Relaxed crystal structures

Y2Ga3Ge (Pmm2), relaxed in r2SCAN:
{"group": "Pmm2", "cell": {"a": 4.106, "b": 4.167, "c": 7.208}, "sites": [["Y", "1a", 0, 0, 0], ["Y", "1b", 0, 0.5, 0.4947], ["Ga", "1c", 0.5, 0, 0.3354], ["Ga", "1c", 0.5, 0, 0.6673], ["Ga", "1d", 0.5, 0.5, 0.8265], ["Ge", "1d", 0.5, 0.5, 0.1615]]}

MoGaGe (Fdd2), relaxed in r2SCAN:
{"group": "Fdd2", "cell": {"a": 4.863, "b": 8.78, "c": 8.46}, "sites": [["Mo", "8a", 0, 0, 0], ["Ga", "8a", 0, 0, 0.3357], ["Ge", "8a", 0, 0, 0.6623]]}

Ti2Ga2Al3Ge (P4mm), relaxed in r2SCAN:
{"group": "P4mm", "cell": {"a": 3.778, "c": 8.68}, "sites": [["Ti", "1a", 0, 0, 0], ["Ge", "1b", 0.5, 0.5, 0.0215], ["Al", "2c", 0.5, 0, 0.2615], ["Ti", "1b", 0.5, 0.5, 0.5043], ["Al", "1a", 0, 0, 0.5019], ["Ga", "2c", 0.5, 0, 0.747]]}

Ti2Ga2Al3Ge (P-4m2), relaxed in r2SCAN:
{"group": "P-4m2", "cell": {"a": 3.782, "c": 8.645}, "sites": [["Ge", "1a", 0, 0, 0], ["Al", "1b", 0.5, 0.5, 0], ["Al", "1c", 0.5, 0.5, 0.5], ["Al", "1d", 0, 0, 0.5], ["Ti", "2g", 0, 0.5, 0.2449], ["Ga", "2g", 0, 0.5, 0.7332]]}

TiGaAlGe (I-4m2), relaxed in r2SCAN:
{"group": "I-4m2", "cell": {"a": 3.785, "c": 8.597}, "sites": [["Ti", "2a", 0, 0, 0], ["Ga", "2b", 0, 0, 0.5], ["Al", "2c", 0, 0.5, 0.25], ["Ge", "2d", 0, 0.5, 0.75]]}

TiAl2Ge (I-4m2), no spin, relaxed in r2SCAN:
{"group": "I-4m2", "cell": {"a": 3.806, "c": 8.458}, "sites": [["Ti", "2a", 0, 0, 0], ["Al", "2b", 0, 0, 0.5], ["Al", "2c", 0, 0.5, 0.25], ["Ge", "2d", 0, 0.5, 0.75]]}

Mo3Ga3GeSi2 (C2), relaxed in r2SCAN:
{"group": "C2", "cell": {"a": 4.777, "b": 8.286, "c": 6.591, "beta": 90.23}, "sites": [["Mo", "2a", 0, 0, 0], ["Ga", "2a", 0, 0.6616, 0], ["Ge", "2a", 0, 0.3331, 0], ["Mo", "4c", 0.7568, 0.2393, 0.3363], ["Ga", "4c", 0.755, 0.9114, 0.3366], ["Si", "4c", 0.7601, 0.5741, 0.3324]]}

Ti2Ga2Al3Ge (C222), relaxed in r2SCAN:
{"group": "C222", "cell": {"a": 5.357, "b": 8.621, "c": 5.357}, "sites": [["Ge", "2a", 0, 0, 0], ["Al", "2b", 0, 0.5, 0], ["Al", "2c", 0.5, 0, 0.5], ["Al", "2d", 0, 0, 0.5], ["Ti", "4k", 0.25, 0.25, 0.2405], ["Ga", "4k", 0.25, 0.25, 0.7376]]}
